Relaxed structures from a DFT study of C on Al's site in YAl3N4 (Cm)

They can include metastable forms and reference structures, such as a clean host or a free molecule. Learned potentials proposed many of the starting structures, and made any amorphous part.

A periodic cell (Al53CN72Y18, charge -2, atomic moments summing to 0.6 μB), relaxed in r2SCAN:
144
Lattice="-6.4205 -3.2708 -10.0826 -5.9223 -11.4476 0.0128 -11.8446 6.5415 0.0256" pbc="T T T"
Y -18.318 -9.826 -10.055
Y -6.47 -3.265 -10.063
Y -18.308 -6.602 -10.028
Y -12.222 -1.672 -10.003
N -9.883 -1.651 -8.853
N -18.104 1.523 -8.855
N -11.937 -13.059 -8.828
N -18.119 -1.73 -8.763
N -12.178 -9.831 -8.721
N -18.11 -8.226 -8.664
N -9.517 -8.212 -8.651
N -12.178 -6.58 -8.725
N -18.081 -4.977 -8.696
N -21.234 -4.843 -8.661
N -12.241 -3.386 -8.725
N -12.282 0.027 -8.703
N -15.45 -9.856 -8.553
N -21.303 -8.204 -8.611
N -9.504 -4.934 -8.636
N -15.469 -3.28 -8.553
N -15.465 -0.026 -8.589
N -15.437 -6.567 -8.542
Al -22.095 -6.46 -8.066
Al -16.435 1.615 -8.069
Al -10.469 -9.806 -7.996
Al -10.467 -6.561 -7.993
Al -10.5 -3.274 -8.03
Al -16.447 -1.662 -7.968
Al -10.539 -0.046 -8.014
Al -16.406 -8.216 -7.935
Al -16.399 -4.943 -7.948
Al -7.745 -5.048 -7.761
Al -19.618 -1.738 -7.672
Al -13.655 -9.843 -7.6
Al -19.59 -8.233 -7.555
Al -13.65 -6.555 -7.6
Al -19.553 -4.929 -7.589
Al -13.694 -3.31 -7.62
Al -13.717 -0.025 -7.578
Al -6.738 -1.646 -7.182
N -7.314 -3.402 -6.866
N -7.69 -6.691 -6.759
N -13.436 -11.452 -6.571
N -13.541 -8.189 -6.615
N -19.523 -6.572 -6.591
N -13.513 -4.92 -6.602
N -19.448 -3.318 -6.625
N -13.516 -1.687 -6.62
N -13.647 1.601 -6.536
N -10.997 -12.748 -6.326
N -17.189 1.61 -6.242
N -10.991 -9.682 -6.104
N -17.004 -8.205 -6.069
N -11.011 -6.504 -6.113
N -16.981 -4.937 -6.078
N -10.883 -3.272 -6.103
N -16.988 -1.645 -6.097
N -11.062 -0.007 -6.117
C -6.618 -4.285 -5.898
Al -11.916 -8.109 -5.592
Al -17.895 -6.566 -5.556
Al -6.137 -6.575 -5.637
Al -11.869 -4.865 -5.6
Al -17.855 -3.287 -5.582
Al -11.876 -1.676 -5.601
Al -11.987 1.605 -5.563
Al -11.856 -11.267 -5.512
Y -8.754 -3.303 -5.107
Y -3.345 -1.655 -5.068
Y -9.099 -0.04 -5.066
Y -9.072 -9.763 -5.026
Y -15.047 -8.189 -5.01
Y -9.06 -6.431 -5.042
Y -15.031 -4.892 -5.02
Y -15.04 -1.612 -5.034
Y -15.309 1.679 -5.044
N -8.995 -11.457 -3.733
N -8.996 -8.09 -3.711
N -14.924 -6.53 -3.683
N -14.932 -3.245 -3.67
N -8.956 -1.672 -3.705
N -14.93 0.048 -3.711
N -8.952 1.6 -3.7
N -14.97 3.252 -3.662
N -12.261 -8.139 -3.575
N -6.333 -6.534 -3.556
N -12.258 -4.881 -3.557
N -9.026 -4.828 -3.627
N -18.193 -3.263 -3.557
N -12.238 -1.63 -3.57
N -18.177 -6.555 -3.538
N -6.291 0.018 -3.54
N -12.224 1.639 -3.549
Al -13.211 0.025 -2.97
Al -13.252 3.257 -2.96
Al -7.308 -8.14 -2.938
Al -13.215 -6.521 -2.944
Al -19.147 -4.915 -2.933
Al -7.315 -4.849 -2.865
Al -13.212 -3.251 -2.939
N -6.355 -3.238 -2.91
Al -7.255 1.64 -2.914
Al -7.308 -1.642 -2.825
Al -10.491 -8.136 -2.607
Al -16.404 -6.543 -2.567
Al -10.494 -4.867 -2.557
Al -16.421 -3.261 -2.563
Al -10.438 -1.648 -2.588
Al -16.398 0.007 -2.562
Al -4.53 0.017 -2.589
Al -10.447 1.62 -2.602
Al -4.553 -3.258 -2.462
N -10.379 -9.775 -1.68
N -10.397 -6.529 -1.573
N -4.377 -4.956 -1.554
N -16.314 -4.905 -1.576
N -16.285 -1.624 -1.578
N -4.355 -1.564 -1.556
N -10.327 0.017 -1.598
N -10.298 3.259 -1.63
N -10.385 -3.242 -1.536
N -7.89 -8.172 -1.089
N -13.8 -6.527 -1.085
N -13.791 -3.27 -1.081
N -13.738 -0.008 -1.11
N -1.93 0.035 -1.118
N -13.781 3.265 -1.081
N -7.932 -4.946 -0.984
N -7.94 -1.59 -0.984
N -7.795 1.645 -1.041
Al -8.802 -9.8 -0.589
Al -14.686 -4.905 -0.576
Al -14.651 -1.615 -0.585
Al -2.784 -1.613 -0.566
Al -8.709 3.256 -0.571
Al -8.787 -6.56 -0.527
Al -8.766 -3.272 -0.51
Al -8.735 0.038 -0.513
Al -14.641 1.604 -0.545
Y -11.829 3.156 -0.074
Y -5.968 -8.179 -0.004
Y -5.943 -4.923 -0.02
Y -5.942 -1.701 -0.044
Y -11.827 -0.103 -0.008

A periodic cell (Al53CN72Y18, atomic moments summing to 0.5 μB), relaxed in r2SCAN:
144
Lattice="-6.4205 -3.2708 -10.0826 -5.9223 -11.4476 0.0128 -11.8446 6.5415 0.0256" pbc="T T T"
Y -18.277 -6.582 -10.053
Y -12.351 -4.906 -10.062
Y -12.334 -1.654 -10.054
N -18.083 1.538 -8.875
N -12.111 -13.108 -8.771
N -21.285 -8.273 -8.791
N -12.193 -9.814 -8.719
N -18.115 -8.21 -8.688
N -12.171 -6.538 -8.708
N -18.134 -4.958 -8.695
N -12.133 -3.281 -8.689
N -18.127 -1.682 -8.73
N -12.158 -0.017 -8.708
N -9.524 -8.195 -8.63
N -15.445 -6.542 -8.556
N -21.371 -4.951 -8.595
N -9.457 -4.905 -8.579
N -15.448 -3.276 -8.572
N -15.399 -0.057 -8.64
N -15.428 -9.825 -8.543
N -9.417 -1.645 -8.52
Al -16.342 1.552 -8.193
Al -22.224 -6.705 -8.121
Al -10.495 -9.807 -7.974
Al -10.467 -6.543 -7.965
Al -16.429 -4.927 -7.957
Al -16.423 -1.661 -7.99
Al -16.419 -8.182 -7.94
Al -10.435 -3.272 -7.948
Al -10.467 0.004 -7.944
Al -7.691 -5.067 -7.735
Al -13.65 -9.803 -7.592
Al -19.607 -8.21 -7.591
Al -13.656 -6.522 -7.595
Al -19.621 -4.94 -7.586
Al -13.651 -3.272 -7.609
Al -19.627 -1.694 -7.635
Al -7.605 -1.607 -7.64
Al -13.641 -0.022 -7.593
N -7.704 -6.62 -6.659
N -7.187 -3.427 -6.745
N -13.436 -11.475 -6.566
N -13.564 -8.158 -6.607
N -19.596 -6.568 -6.574
N -13.498 -4.879 -6.613
N -19.489 -3.298 -6.623
N -13.488 -1.658 -6.621
N -13.642 1.609 -6.589
C -5.834 -3.659 -6.486
N -4.884 -2.729 -6.492
N -17.194 1.55 -6.345
N -11.05 -9.649 -6.113
N -17.046 -8.17 -6.089
N -11.04 -6.488 -6.105
N -17.008 -4.923 -6.095
N -10.861 -3.247 -6.051
N -16.972 -1.627 -6.114
N -11.052 0.032 -6.088
Al -11.949 -8.081 -5.581
Al -6.117 -6.617 -5.629
Al -17.945 -6.541 -5.561
Al -11.872 -4.845 -5.578
Al -17.871 -3.277 -5.595
Al -11.869 -1.642 -5.578
Al -12.002 1.642 -5.568
Al -11.921 -11.201 -5.439
Y -8.781 -3.247 -5.075
Y -3.506 -1.596 -5.111
Y -15.3 1.798 -5.103
Y -9.124 -9.803 -5.016
Y -15.099 -8.159 -5.03
Y -9.142 -6.508 -4.988
Y -15.046 -4.869 -5.05
Y -15.015 -1.552 -5.042
Y -9.111 0.001 -5.026
N -14.925 0.144 -3.752
N -8.985 -11.448 -3.677
N -8.974 -8.157 -3.661
N -14.879 -6.51 -3.716
N -8.958 -4.822 -3.683
N -14.891 -3.212 -3.72
N -8.962 -1.644 -3.685
N -8.968 1.647 -3.698
N -14.971 3.36 -3.683
N -6.323 -6.507 -3.592
N -12.208 -4.868 -3.564
N -18.163 -3.252 -3.568
N -12.233 -1.593 -3.574
N -12.235 1.68 -3.552
N -12.214 -8.146 -3.548
N -18.149 -6.528 -3.538
N -6.309 0.067 -3.472
N -6.349 -3.225 -3.125
Al -13.173 -6.517 -2.967
Al -13.184 -3.23 -2.969
Al -13.222 0.07 -2.975
Al -13.261 3.315 -2.977
Al -7.267 -8.156 -2.937
Al -19.131 -4.907 -2.945
Al -7.283 1.679 -2.915
Al -7.275 -4.841 -2.849
Al -7.286 -1.622 -2.832
Al -16.376 -6.524 -2.613
Al -10.444 -4.85 -2.571
Al -16.381 -3.24 -2.619
Al -10.457 -1.621 -2.583
Al -16.371 0.052 -2.591
Al -10.467 1.654 -2.602
Al -10.451 -8.148 -2.547
Al -4.564 -3.223 -2.497
Al -4.496 0.038 -2.526
N -16.237 -4.88 -1.654
N -10.329 -6.504 -1.576
N -4.398 -4.912 -1.57
N -10.345 -3.232 -1.561
N -16.248 -1.605 -1.633
N -10.348 0.037 -1.594
N -10.298 3.298 -1.639
N -10.304 -9.764 -1.531
N -4.378 -1.567 -1.516
N -13.726 -6.549 -1.122
N -13.748 -3.253 -1.116
N -13.758 0.008 -1.096
N -1.894 0.029 -1.089
N -7.836 1.65 -1.064
N -13.793 3.284 -1.084
N -7.806 -8.153 -1.05
N -7.885 -4.91 -0.999
N -7.896 -1.58 -0.992
Al -14.612 -4.918 -0.662
Al -14.638 -1.631 -0.609
Al -8.704 3.279 -0.611
Al -8.68 -9.79 -0.537
Al -8.726 -6.535 -0.519
Al -8.743 -3.247 -0.514
Al -2.776 -1.608 -0.549
Al -8.753 0.033 -0.534
Al -14.654 1.632 -0.548
Y -11.838 3.161 -0.098
Y -5.855 -8.167 -0.005
Y -11.837 -6.563 0.025
Y -17.721 -4.93 -0.04
Y -5.918 -4.891 0.012
Y -11.846 -0.065 0.014

A periodic cell (Al26CN36Y9, charge +1), relaxed in HSE06:
72
Lattice="0 -9.8123 0 9.1326 0 5.0285 -8.6343 -4.9061 5.0669" pbc="T T T"
N 0.149 -8.097 1.205
N 0.117 -4.876 1.346
N 0.177 -1.623 1.287
Al 1.886 -8.124 1.882
Al 1.907 -1.507 1.936
Al 1.827 -4.882 2.083
Al -1.307 -8.067 2.353
Al -1.381 -4.902 2.427
Al -1.245 -1.684 2.434
N -0.82 -9.723 3.359
N -1.277 -6.52 3.444
N 4.604 -8.181 3.475
N 4.683 -4.905 3.457
N -1.173 -3.265 3.512
N 4.622 -1.622 3.489
N 1.36 -10.638 3.717
C 0.514 -9.583 3.653
N 1.074 -8.286 3.755
N -4.632 -3.276 3.932
N -4.483 -9.81 4.032
N 7.147 -9.824 3.965
N 7.095 -6.595 4.012
N -4.624 -6.546 3.953
N 1.273 -5.007 3.994
N 7.123 -3.23 4.031
Al -5.509 -4.91 4.417
Al -5.454 -11.428 4.499
Al -5.455 -8.195 4.512
Al 6.235 -8.199 4.511
Al 0.29 -6.612 4.476
Al 6.279 -4.904 4.494
Al 6.253 -1.623 4.527
Al 0.228 -3.615 4.663
Y 3.002 -11.453 4.991
Y -2.444 -9.812 5.01
Y 2.998 -8.323 4.985
Y -2.771 -13.081 5.073
Y -2.747 -6.563 5.088
Y 3.23 -4.977 5.077
N 3.349 -6.693 6.325
N 3.346 -3.276 6.333
N -2.585 -11.424 6.385
N 3.358 -9.891 6.39
N -2.588 -8.233 6.405
N -2.584 -4.909 6.413
N -5.775 -4.838 6.388
N -5.802 -11.403 6.533
N 0.082 -6.606 6.515
N 5.984 -4.915 6.519
N 6.055 -8.22 6.555
N -5.824 -8.129 6.592
N 0.1 -3.305 6.552
N 6.091 -1.623 6.602
N 0.053 -9.845 7.052
Al 5.043 -6.603 7.123
Al 5.043 -3.252 7.112
Al -0.924 -11.437 7.241
Al 5.051 -9.832 7.153
Al -0.904 -4.966 7.185
Al -0.909 -8.234 7.252
Al -4.047 -11.427 7.536
Al -4.055 -8.189 7.549
Al 1.918 -6.617 7.504
Al -4.067 -4.897 7.536
Al 1.942 -3.292 7.528
Al 1.873 -9.852 7.577
N 2.003 -4.957 8.439
N 2.091 -11.499 8.528
N 2.09 -8.209 8.54
Y 0.47 -11.355 9.982
Y 0.497 -8.172 10.042
Y 0.478 -4.883 10.026

A periodic cell (Al26CN36Y9, net moment 1 μB), relaxed in HSE06:
72
Lattice="0 -9.8123 0 9.1326 0 5.0285 -8.6343 -4.9061 5.0669" pbc="T T T"
N 0.154 -1.727 1.192
N 0.204 -8.201 1.272
N 0.13 -4.931 1.331
Al 1.933 -8.312 1.922
Al 1.896 -1.701 1.874
Al 1.834 -4.903 2.09
Al -1.307 -1.758 2.346
Al -1.207 -8.146 2.435
Al -1.348 -4.928 2.444
N -0.793 -9.925 3.352
N -1.311 -3.302 3.447
N 4.612 -8.174 3.484
N -1.095 -6.568 3.502
N 4.679 -4.897 3.465
N 4.604 -1.625 3.473
C 0.556 -10.125 3.611
N 1.485 -9.176 3.613
N 1.049 -1.625 3.742
N -4.619 -3.254 3.942
N -4.466 -9.811 4.021
N 7.142 -9.778 3.984
N 7.122 -6.565 4.036
N -4.556 -6.533 3.958
N 1.267 -4.699 3.963
N 7.087 -3.201 4.017
Al -5.474 -4.91 4.41
Al -5.448 -11.419 4.507
Al -5.414 -8.18 4.508
Al 6.244 -8.175 4.535
Al 6.274 -4.893 4.509
Al 0.269 -3.213 4.478
Al 6.23 -1.596 4.518
Al 0.419 -6.284 4.624
Y 2.973 -11.301 4.963
Y -2.426 -9.793 4.994
Y 2.947 -8.128 4.961
Y -2.76 -13.046 5.099
Y -2.668 -6.515 5.073
Y 3.194 -4.869 5.069
N 3.358 -3.131 6.306
N -2.578 -11.36 6.403
N 3.345 -9.726 6.373
N -2.578 -8.19 6.382
N 3.397 -6.546 6.369
N -5.752 -4.981 6.356
N -2.586 -4.877 6.429
N 0.08 -12.999 6.543
N 6.053 -11.4 6.548
N -5.779 -8.217 6.516
N 6.011 -4.898 6.523
N -5.807 -11.484 6.568
N 6.119 -8.193 6.61
N 0.077 -6.467 6.617
N 0.067 -9.75 7.082
Al 5.042 -9.783 7.134
Al 5.079 -6.562 7.128
Al 5.051 -3.214 7.112
Al -0.919 -8.15 7.249
Al -0.901 -4.836 7.196
Al -0.903 -11.369 7.26
Al 1.937 -13.012 7.499
Al -4.053 -11.422 7.548
Al -4.04 -8.19 7.534
Al 1.948 -6.522 7.519
Al -4.076 -4.911 7.534
Al 1.898 -9.763 7.582
N 2.035 -4.858 8.44
N 2.096 -11.417 8.538
N 2.126 -8.117 8.542
Y 0.504 -11.453 10.04
Y 0.476 -8.277 9.959
Y 0.493 -4.938 10.011

A periodic cell (Al26CN36Y9, charge -1), relaxed in HSE06:
72
Lattice="0 -9.8123 0 9.1326 0 5.0285 -8.6343 -4.9061 5.0669" pbc="T T T"
Y -0.044 -9.805 0.034
N 0.166 -1.753 1.223
N 0.478 -8.184 1.279
N 0.173 -4.948 1.326
Al 1.886 -1.618 1.929
Al 2.191 -8.068 2.027
Al 1.879 -4.865 2.082
Al -1.343 -1.838 2.289
Al -1.315 -5.006 2.436
Al -0.199 -8.178 2.936
N -0.767 -9.95 3.328
N 4.602 -8.157 3.33
N -1.271 -3.381 3.405
N -1.037 -6.588 3.518
N 4.738 -4.864 3.451
N 4.636 -1.618 3.491
N 1.074 -11.409 3.826
N 1.436 -7.826 3.808
N -4.567 -6.511 3.944
N -4.421 -9.787 3.984
N 7.15 -9.782 3.973
N 7.133 -6.583 4.019
N 1.326 -4.726 3.992
N -4.584 -3.261 3.99
N 7.125 -3.188 4.037
C -0.108 -10.824 4.156
Al -5.408 -11.381 4.512
Al -5.385 -8.171 4.499
Al 6.192 -8.169 4.466
Al -5.479 -4.896 4.483
Al 6.319 -4.902 4.495
Al 0.282 -3.254 4.55
Al 6.253 -1.595 4.518
Al 0.54 -6.363 4.605
Y 3.001 -11.444 4.999
Y -2.339 -9.823 4.982
Y -2.634 -6.541 5.008
Y 3.256 -4.851 5.046
Y -2.684 -13.038 5.107
Y 3.225 -8.194 5.098
N 5.611 -8.198 6.272
N -2.538 -11.37 6.414
N 3.255 -9.919 6.392
N -2.544 -8.183 6.364
N 3.269 -6.475 6.367
N -2.534 -4.917 6.389
N 3.371 -3.209 6.391
N -5.674 -11.319 6.484
N -5.769 -8.147 6.538
N -5.718 -4.929 6.487
N 6.016 -4.936 6.512
N 6.042 -1.623 6.54
N 0.118 -13.05 6.583
N 0.126 -6.497 6.611
Al 4.997 -9.793 7.092
Al 5.004 -6.581 7.071
Al -0.869 -11.383 7.24
N 0.06 -9.747 7.17
Al -0.862 -4.878 7.199
Al 5.073 -3.268 7.154
Al -0.901 -8.147 7.26
Al -4 -11.364 7.503
Al -4.007 -8.164 7.512
Al -4.018 -4.925 7.505
Al 1.938 -13.056 7.572
Al 1.87 -9.817 7.609
Al 1.898 -6.515 7.562
N 2.163 -8.146 8.531
N 2.098 -11.448 8.592
N 2.001 -4.884 8.555
Y 0.526 -8.29 9.955
Y 0.491 -11.5 10.079

A periodic cell (Al26CN36Y9, charge -2, net moment 1 μB), relaxed in HSE06:
72
Lattice="0 -9.8123 0 9.1326 0 5.0285 -8.6343 -4.9061 5.0669" pbc="T T T"
Y -0.048 -9.817 0.078
N 0.178 -1.782 1.221
N 0.482 -8.16 1.273
N 0.181 -4.975 1.304
Al 2.183 -8.065 2.029
Al 1.872 -1.637 1.974
Al 1.882 -4.87 2.076
Al -1.319 -1.793 2.341
Al -1.32 -5.038 2.408
Al -0.219 -8.192 2.931
N -0.855 -9.93 3.214
N 4.598 -8.154 3.338
N -1.286 -3.438 3.352
N -1.045 -6.591 3.514
N 4.732 -4.86 3.453
N 4.639 -1.61 3.482
N 1.121 -11.393 3.824
N 1.426 -7.822 3.805
N -4.564 -6.51 3.947
N -4.411 -9.789 3.988
N 7.155 -9.782 3.983
N 7.117 -6.589 4.021
N 1.322 -4.728 3.98
N -4.557 -3.269 4.002
N 7.107 -3.186 4.043
C -0.176 -10.827 4.143
Al -5.384 -11.388 4.52
Al -5.376 -8.173 4.515
Al 6.186 -8.173 4.472
Al -5.476 -4.893 4.498
Al 6.31 -4.907 4.496
Al 0.281 -3.199 4.457
Al 6.245 -1.594 4.533
Al 0.531 -6.356 4.589
Y 3.004 -11.445 5.003
Y -2.295 -9.812 4.961
Y -2.628 -6.524 5.011
Y 3.243 -4.854 5.044
Y -2.627 -13.011 5.088
Y 3.208 -8.202 5.098
N 5.601 -8.201 6.272
N -2.536 -11.35 6.418
N 3.256 -9.914 6.403
N -2.532 -8.172 6.363
N 3.257 -6.481 6.37
N -2.532 -4.891 6.389
N 3.372 -3.229 6.401
N -5.664 -11.323 6.488
N -5.753 -8.155 6.536
N 6.003 -4.957 6.495
N -5.724 -4.93 6.491
N 6.03 -1.637 6.537
N 0.119 -13.039 6.588
N 0.125 -6.492 6.619
Al 5.007 -9.804 7.096
Al 4.995 -6.588 7.069
Al -0.869 -11.374 7.238
Al -0.858 -4.862 7.206
Al 5.084 -3.275 7.153
N 0.068 -9.74 7.266
Al -0.905 -8.143 7.276
Al -3.994 -11.362 7.503
Al -3.999 -8.162 7.509
Al -4.023 -4.916 7.499
Al 1.888 -9.816 7.634
Al 1.897 -6.513 7.577
Al 1.934 -3.25 7.569
N 2.172 -8.141 8.549
N 2.13 -11.458 8.592
N 1.995 -4.882 8.574
Y 0.494 -11.506 10.04
Y 0.512 -8.301 9.954

A periodic cell (Al26CN36Y9, charge +1), relaxed in DD-RSH-CAM:
72
Lattice="0 -9.8123 0 9.1326 0 5.0285 -8.6343 -4.9061 5.0669" pbc="T T T"
N 0.148 -8.1 1.202
N 0.115 -4.88 1.345
N 0.175 -1.625 1.283
Al 1.883 -8.125 1.878
Al 1.902 -1.503 1.933
Al 1.821 -4.884 2.084
Al -1.303 -8.071 2.352
Al -1.378 -4.907 2.427
Al -1.238 -1.687 2.436
N -0.811 -9.722 3.359
N -1.273 -6.525 3.443
N 4.61 -8.184 3.473
N 4.685 -4.906 3.457
N -1.17 -3.271 3.514
N 4.628 -1.621 3.488
C 0.519 -9.582 3.649
N 1.364 -10.631 3.711
N 1.079 -8.289 3.753
N -4.631 -3.275 3.931
N -4.488 -9.809 4.03
N 7.147 -9.824 3.965
N 7.093 -6.596 4.014
N -4.622 -6.545 3.951
N 1.27 -5.013 3.996
N 7.121 -3.23 4.033
Al -5.508 -4.91 4.416
Al -5.457 -11.429 4.494
Al -5.457 -8.192 4.505
Al 6.237 -8.198 4.508
Al 0.289 -6.619 4.472
Al 6.277 -4.904 4.493
Al 6.255 -1.624 4.524
Al 0.219 -3.634 4.669
Y 3.008 -11.444 4.988
Y -2.451 -9.811 5.01
Y 3.004 -8.314 4.984
Y -2.773 -13.078 5.074
Y -2.745 -6.566 5.085
Y 3.228 -4.968 5.076
N 3.348 -6.684 6.325
N 3.345 -3.269 6.331
N -2.584 -11.421 6.386
N 3.356 -9.883 6.39
N -2.588 -8.234 6.406
N -2.586 -4.91 6.407
N -5.777 -4.84 6.385
N -5.804 -11.405 6.535
N 0.078 -6.607 6.519
N 5.984 -4.914 6.521
N 6.092 -11.433 6.607
N 6.055 -8.218 6.558
N -5.826 -8.129 6.597
N 0.094 -3.31 6.553
N 0.05 -9.844 7.083
Al 5.04 -6.601 7.122
Al 5.042 -3.252 7.113
Al -0.928 -11.434 7.248
Al 5.049 -9.831 7.153
Al -0.913 -4.968 7.186
Al -0.914 -8.236 7.258
Al -4.044 -11.427 7.536
Al -4.053 -8.19 7.55
Al 1.923 -6.613 7.505
Al -4.062 -4.898 7.532
Al 1.947 -3.291 7.527
Al 1.873 -9.85 7.581
N 2.01 -4.954 8.439
N 2.091 -11.498 8.527
N 2.089 -8.204 8.54
Y 0.47 -11.357 9.98
Y 0.496 -8.176 10.041
Y 0.48 -4.886 10.023

A periodic cell (Al26CN36Y9, net moment 1 μB), relaxed in DD-RSH-CAM:
72
Lattice="0 -9.8123 0 9.1326 0 5.0285 -8.6343 -4.9061 5.0669" pbc="T T T"
N 0.154 -1.723 1.183
N 0.202 -8.197 1.264
N 0.131 -4.926 1.325
Al 1.925 -8.32 1.919
Al 1.892 -1.699 1.87
Al 1.828 -4.9 2.088
Al -1.3 -1.754 2.343
Al -1.198 -8.14 2.434
Al -1.343 -4.921 2.441
N -0.788 -9.925 3.355
N -1.308 -3.295 3.444
N 4.613 -8.173 3.483
N -1.096 -6.56 3.502
N 4.679 -4.895 3.467
N 4.609 -1.623 3.472
C 0.556 -10.125 3.606
N 1.477 -9.18 3.609
N 1.049 -1.617 3.741
N -4.613 -3.256 3.944
N -4.471 -9.813 4.019
N 7.143 -9.778 3.983
N 7.118 -6.568 4.041
N -4.553 -6.534 3.958
N 1.267 -4.691 3.964
N 7.082 -3.201 4.022
Al -5.472 -4.911 4.41
Al -5.448 -11.424 4.504
Al -5.416 -8.179 4.503
Al 6.242 -8.176 4.531
Al 6.27 -4.896 4.511
Al 0.269 -3.205 4.468
Al 6.232 -1.596 4.515
Al 0.409 -6.267 4.629
Y 2.981 -11.304 4.961
Y -2.433 -9.796 4.989
Y 2.947 -8.14 4.96
Y -2.753 -13.046 5.097
Y -2.667 -6.521 5.076
Y 3.194 -4.871 5.068
N 3.36 -3.137 6.306
N -2.578 -11.361 6.403
N 3.341 -9.734 6.373
N -2.576 -8.197 6.382
N 3.397 -6.551 6.365
N -5.754 -4.981 6.352
N -2.587 -4.88 6.425
N 0.077 -12.997 6.545
N -5.781 -8.213 6.516
N 6.012 -4.899 6.527
N -5.811 -11.487 6.574
N 6.054 -11.401 6.55
N 6.12 -8.195 6.616
N 0.075 -6.467 6.622
N 0.065 -9.754 7.119
Al 5.039 -9.784 7.135
Al 5.076 -6.564 7.128
Al 5.05 -3.215 7.114
Al -0.906 -4.837 7.196
Al -0.909 -11.37 7.268
Al -0.925 -8.158 7.258
Al 1.945 -13.013 7.501
Al -4.053 -11.419 7.547
Al -4.037 -8.19 7.533
Al 1.959 -6.522 7.522
Al -4.071 -4.91 7.533
Al 1.9 -9.766 7.589
N 2.042 -4.859 8.441
N 2.099 -11.421 8.541
N 2.128 -8.117 8.544
Y 0.502 -11.45 10.037
Y 0.474 -8.272 9.954
Y 0.493 -4.934 10.005

A periodic cell (Al26CN36Y9, charge -1), relaxed in DD-RSH-CAM:
72
Lattice="0 -9.8123 0 9.1326 0 5.0285 -8.6343 -4.9061 5.0669" pbc="T T T"
Y -0.037 -9.799 0.03
N 0.163 -1.746 1.22
N 0.475 -8.182 1.284
N 0.174 -4.946 1.325
Al 1.882 -1.617 1.929
Al 2.187 -8.064 2.021
Al 1.878 -4.865 2.081
Al -1.341 -1.835 2.288
Al -1.308 -5.004 2.439
Al -0.189 -8.175 2.942
N -0.76 -9.949 3.338
N 4.607 -8.159 3.328
N 4.74 -4.868 3.449
N -1.265 -3.378 3.405
N -1.03 -6.586 3.523
N 4.641 -1.617 3.489
N 1.076 -11.411 3.828
N 1.441 -7.814 3.801
N -4.566 -6.513 3.942
N -4.428 -9.786 3.979
N 7.152 -9.782 3.974
N 7.132 -6.587 4.023
N 1.328 -4.725 3.993
N -4.581 -3.261 3.989
N 7.123 -3.189 4.038
C -0.1 -10.822 4.158
Al -5.409 -11.383 4.508
Al -5.39 -8.169 4.493
Al 6.189 -8.17 4.465
Al -5.476 -4.897 4.48
Al 6.317 -4.904 4.493
Al 0.285 -3.255 4.545
Al 6.254 -1.596 4.514
Al 0.542 -6.359 4.601
Y 3.006 -11.441 4.999
Y -2.347 -9.826 4.982
Y -2.632 -6.547 5.009
Y 3.256 -4.849 5.045
Y -2.68 -13.041 5.105
Y 3.226 -8.193 5.095
N 5.589 -8.198 6.262
N -2.537 -11.373 6.413
N 3.245 -9.916 6.391
N -2.541 -8.188 6.366
N 3.264 -6.474 6.364
N -2.536 -4.92 6.387
N 3.371 -3.209 6.39
N -5.672 -11.32 6.482
N -5.77 -8.145 6.54
N -5.719 -4.926 6.488
N 6.015 -4.937 6.513
N 6.041 -1.622 6.542
N 0.116 -13.053 6.585
N 0.125 -6.498 6.615
Al 4.987 -9.791 7.088
Al 4.996 -6.581 7.067
Al -0.873 -11.384 7.246
N 0.056 -9.751 7.196
Al -0.867 -4.88 7.199
Al 5.07 -3.267 7.153
Al -0.903 -8.153 7.265
Al -3.997 -11.367 7.5
Al -4.003 -8.167 7.512
Al -4.017 -4.925 7.503
Al 1.944 -13.058 7.572
Al 1.867 -9.818 7.614
Al 1.901 -6.514 7.561
N 2.159 -8.145 8.533
N 2.099 -11.451 8.592
N 2.009 -4.884 8.554
Y 0.523 -8.287 9.958
Y 0.492 -11.498 10.079

A periodic cell (Al26CN36Y9, charge -2, net moment 1 μB), relaxed in DD-RSH-CAM:
72
Lattice="0 -9.8123 0 9.1326 0 5.0285 -8.6343 -4.9061 5.0669" pbc="T T T"
Y -0.041 -9.81 0.067
N 0.176 -1.774 1.206
N 0.476 -8.158 1.274
N 0.183 -4.97 1.301
Al 2.177 -8.063 2.023
Al 1.865 -1.64 1.97
Al 1.881 -4.869 2.072
Al -1.31 -1.779 2.333
Al -1.31 -5.026 2.412
Al -0.21 -8.193 2.936
N -0.845 -9.932 3.229
N 4.603 -8.157 3.335
N -1.281 -3.423 3.35
N -1.04 -6.586 3.515
N 4.73 -4.864 3.452
N 4.642 -1.609 3.482
N 1.431 -7.819 3.801
N 1.125 -1.6 3.814
N -4.56 -6.513 3.948
N -4.418 -9.79 3.983
N 7.157 -9.783 3.985
N 7.113 -6.594 4.031
N 1.323 -4.732 3.978
N -4.549 -3.268 4
N 7.1 -3.189 4.049
C -0.154 -10.818 4.157
Al 0.285 -3.204 4.446
Al -5.387 -11.392 4.517
Al -5.381 -8.172 4.507
Al 6.182 -8.177 4.471
Al -5.469 -4.893 4.495
Al 6.304 -4.911 4.498
Al 6.247 -1.594 4.531
Al 0.534 -6.357 4.581
Y 3.001 -11.441 5
Y -2.303 -9.824 4.958
Y -2.627 -6.53 5.013
Y 3.241 -4.851 5.042
Y -2.622 -13.018 5.09
Y 3.215 -8.192 5.1
N 5.581 -8.2 6.266
N -2.536 -11.356 6.418
N 3.245 -9.909 6.401
N -2.528 -8.181 6.362
N 3.255 -6.474 6.37
N -2.532 -4.9 6.387
N 3.372 -3.224 6.396
N -5.664 -11.328 6.486
N -5.753 -8.156 6.536
N 6.001 -4.955 6.499
N -5.725 -4.928 6.488
N 6.03 -1.632 6.538
N 0.115 -13.042 6.6
N 0.123 -6.498 6.626
Al 4.994 -9.802 7.093
Al 4.988 -6.585 7.07
Al -0.862 -4.869 7.206
Al 5.081 -3.267 7.152
Al -0.877 -11.378 7.251
N 0.065 -9.747 7.302
Al -0.911 -8.153 7.288
Al -3.994 -11.365 7.5
Al -3.995 -8.164 7.509
Al -4.024 -4.916 7.494
Al 1.887 -9.815 7.64
Al 1.898 -6.508 7.575
Al 1.941 -3.248 7.571
N 2.129 -11.459 8.597
N 2.17 -8.136 8.55
N 2.008 -4.878 8.572
Y 0.507 -8.299 9.949
Y 0.492 -11.501 10.042
